Relaxed structures: amorphous Fe66B24Ta10

A learned potential made each cell by melting and quenching, and DFT then relaxed it at 0 K.

A cell of the glass, with its volume free (24 B, 66 Fe and 10 Ta atoms), relaxed in r2SCAN:
100
Lattice="10.2985 0 0 0 10.2985 0 0 0 10.2985" pbc="T T T"
B 6.737 3.019 0.103
B 0.049 7.622 0.092
Fe 7.226 0.94 0.177
Fe 4.471 2.25 0.429
Fe 6.22 6.278 0.353
Fe 6.627 8.81 0.536
Fe 4.051 5.357 0.672
Fe 1.6 6.097 0.659
Fe 3.698 9.638 0.726
B 3.44 7.433 0.923
Fe 8.98 9.052 0.897
Fe 0.996 9.688 0.906
Fe 8.63 2.945 1.04
B 5.626 4.123 0.961
Fe 9.377 5.578 0.966
B 7.36 4.625 1.31
Fe 2.103 3.708 1.604
Fe 0.541 1.909 1.658
B 10.259 3.904 1.782
Fe 5.686 0.242 1.948
Fe 7.851 6.994 1.967
Fe 2.864 1.094 2.071
Fe 0.509 7.609 2.139
Fe 5.144 7.865 2.159
Fe 6.546 2.595 2.279
Fe 2.523 8.61 2.53
Ta 8.637 0.719 2.583
Fe 4.19 3.497 2.667
Fe 5.95 5.313 2.721
Ta 3.184 6.185 2.892
B 9.322 8.773 2.898
B 4.071 9.835 2.853
Fe 0.651 5.363 2.987
Fe 0.699 0.07 3.299
Fe 8.309 4.507 3.283
Fe 7.321 8.781 3.436
B 6.65 0.572 3.721
Fe 10.271 3.065 3.749
B 7.283 6.344 3.918
Fe 9.335 6.88 3.93
Fe 4.717 1.436 4.012
Fe 2.145 2.104 4.012
B 5.815 3.485 4.081
B 4.613 4.919 4.255
Fe 5.28 9.379 4.427
Fe 7.583 2.282 4.463
Fe 2.361 4.494 4.538
Fe 5.329 7.052 4.626
Fe 1.508 7.058 4.74
Ta 2.69 9.737 4.796
Ta 9.832 9.086 5.148
B 8.392 5.613 5.209
Fe 9.941 1.248 5.29
Fe 0.069 5.052 5.331
Fe 4.223 3.302 5.418
Fe 6.458 4.947 5.425
Fe 7.542 7.502 5.521
Fe 7.394 0.025 5.607
B 3.153 1.577 5.747
Fe 3.925 5.841 6.03
Fe 1.347 2.955 6.12
Fe 8.713 3.668 6.096
B 6.099 8.743 6.35
B 8.263 1.77 6.385
Fe 4.872 0.553 6.494
Fe 6.301 2.564 6.578
Fe 10.043 7.156 6.762
Fe 1.881 8.133 6.829
Fe 4.159 8.553 6.788
Fe 1.91 0.412 7.077
B 5.139 4.398 7.054
Ta 1.813 5.455 7.269
Fe 8.44 5.656 7.317
Fe 8.066 8.502 7.417
B 6.884 4.366 7.509
B 10.117 4.078 7.629
Fe 10.169 1.833 7.728
Ta 5.971 6.593 7.746
Ta 3.575 2.746 7.803
Fe 8.137 0.544 7.912
B 3.611 6.905 7.857
B 1.317 3.273 8.219
B 3.983 5.219 8.176
Fe 6.178 9.478 8.374
Fe 8.064 2.828 8.543
Ta 10.251 9.285 8.515
Fe 3.847 0.071 8.677
Fe 5.804 1.632 8.714
Fe 10.291 6.025 8.976
Fe 5.49 4.072 9.108
Ta 2.216 8.028 9.371
B 8.048 9.494 9.429
Fe 7.776 4.892 9.526
Fe 8.275 7.354 9.512
Fe 2.545 4.305 9.561
Fe 4.736 7.976 9.583
Ta 1.869 1.349 9.75
Fe 0.136 3.621 9.923
Fe 9.516 0.994 10.029
B 5.321 0.111 10.122

A cell of the glass, with its volume free (24 B, 66 Fe and 10 Ta atoms), relaxed in r2SCAN:
100
Lattice="10.2863 0 0 0 10.2863 0 0 0 10.2863" pbc="T T T"
Fe 0.932 3.077 0.362
Fe 5.54 9.777 0.392
Fe 1.814 0.385 0.485
Fe 5.799 1.893 0.712
B 3.117 6.878 0.732
Fe 7.873 10.055 0.681
B 6.836 8.151 0.769
Fe 4.462 4.851 0.904
B 3.903 0.806 1.075
Fe 1.909 5.282 1.191
Fe 3.56 8.828 1.245
Fe 9.807 1.433 1.295
Fe 8.641 3.835 1.415
B 7.764 1.775 1.522
Fe 3.032 2.742 1.542
Fe 6.867 6.168 1.714
Fe 0.032 9.292 1.738
Fe 10.026 6.297 1.792
B 1.367 1.72 2.105
Fe 1.73 7.705 2.173
B 4.789 10.191 2.261
Fe 4.008 6.612 2.536
Fe 8.266 8.243 2.472
Fe 5.711 8.264 2.542
Fe 2.685 0.176 2.749
B 8.754 0.209 2.7
Ta 6.436 3.452 2.656
Fe 6.708 0.437 2.818
Ta 0.395 3.667 3.036
Fe 4.604 1.757 3.135
Fe 8.498 2.223 3.436
Fe 8.447 5.401 3.351
Ta 3.45 4.231 3.491
B 1.08 9.221 3.626
Fe 0.29 0.878 3.679
Fe 1.595 5.887 3.744
B 7.011 7.095 3.668
B 9.545 9.366 3.829
Fe 5.771 5.537 4.023
Fe 2.197 2.133 4.08
Fe 10.145 7.46 4.127
Fe 2.775 8.229 4.246
Fe 4.694 9.66 4.248
B 3.613 6.345 4.52
Fe 7.294 8.959 4.657
B 2.177 10.285 4.747
Fe 5.311 3.412 5.117
Fe 7.676 3.943 5.145
Ta 6.51 1.29 5.228
Fe 5.205 7.468 5.225
Fe 8.809 0.442 5.311
Fe 3.973 1.125 5.547
Fe 9.811 2.631 5.546
Fe 1.51 4.106 5.514
Fe 9.834 5.315 5.514
Fe 7.862 6.684 5.468
B 3.258 3.126 5.72
Fe 0.512 9.305 5.711
Fe 4.019 5.112 6.068
Ta 1.967 6.79 6.226
Fe 1.787 1.47 6.332
B 9.84 7.289 6.334
Fe 3.042 9.256 6.442
Fe 5.533 9.442 6.7
Fe 6.265 5.317 6.779
B 6.577 7.527 7
Fe 8.373 8.897 7.076
B 7.725 0.836 7.241
Fe 4.59 2.683 7.224
Fe 6.936 2.935 7.276
B 3.95 0.566 7.544
Fe 9.781 0.675 7.544
Fe 8.657 4.348 7.512
Fe 2.595 4.174 7.661
Fe 4.481 7.265 7.667
Fe 8.352 6.649 7.817
Fe 0.391 5.804 7.894
Fe 0.424 8.309 7.935
Ta 0.401 3.104 7.985
B 2.47 8.072 8.129
Fe 1.782 0.03 8.349
Fe 6.005 0.753 8.461
B 6.282 6.54 8.501
Fe 4.749 4.667 8.694
B 7.994 10.197 8.733
Fe 6.621 8.596 8.884
Fe 3.901 9.285 8.997
B 5.874 2.767 9.079
Fe 2.857 6.226 9.147
Ta 3.576 1.952 9.379
B 1.366 4.768 9.405
B 0.356 1.424 9.532
Ta 8.276 2.097 9.499
Fe 9.874 9.86 9.648
Ta 7.056 4.754 9.718
B 2.863 4.085 9.929
Fe 9.671 4.997 9.947
Ta 8.834 7.527 10.119
Fe 1.388 8.012 10.112
Fe 5.18 7.036 10.275
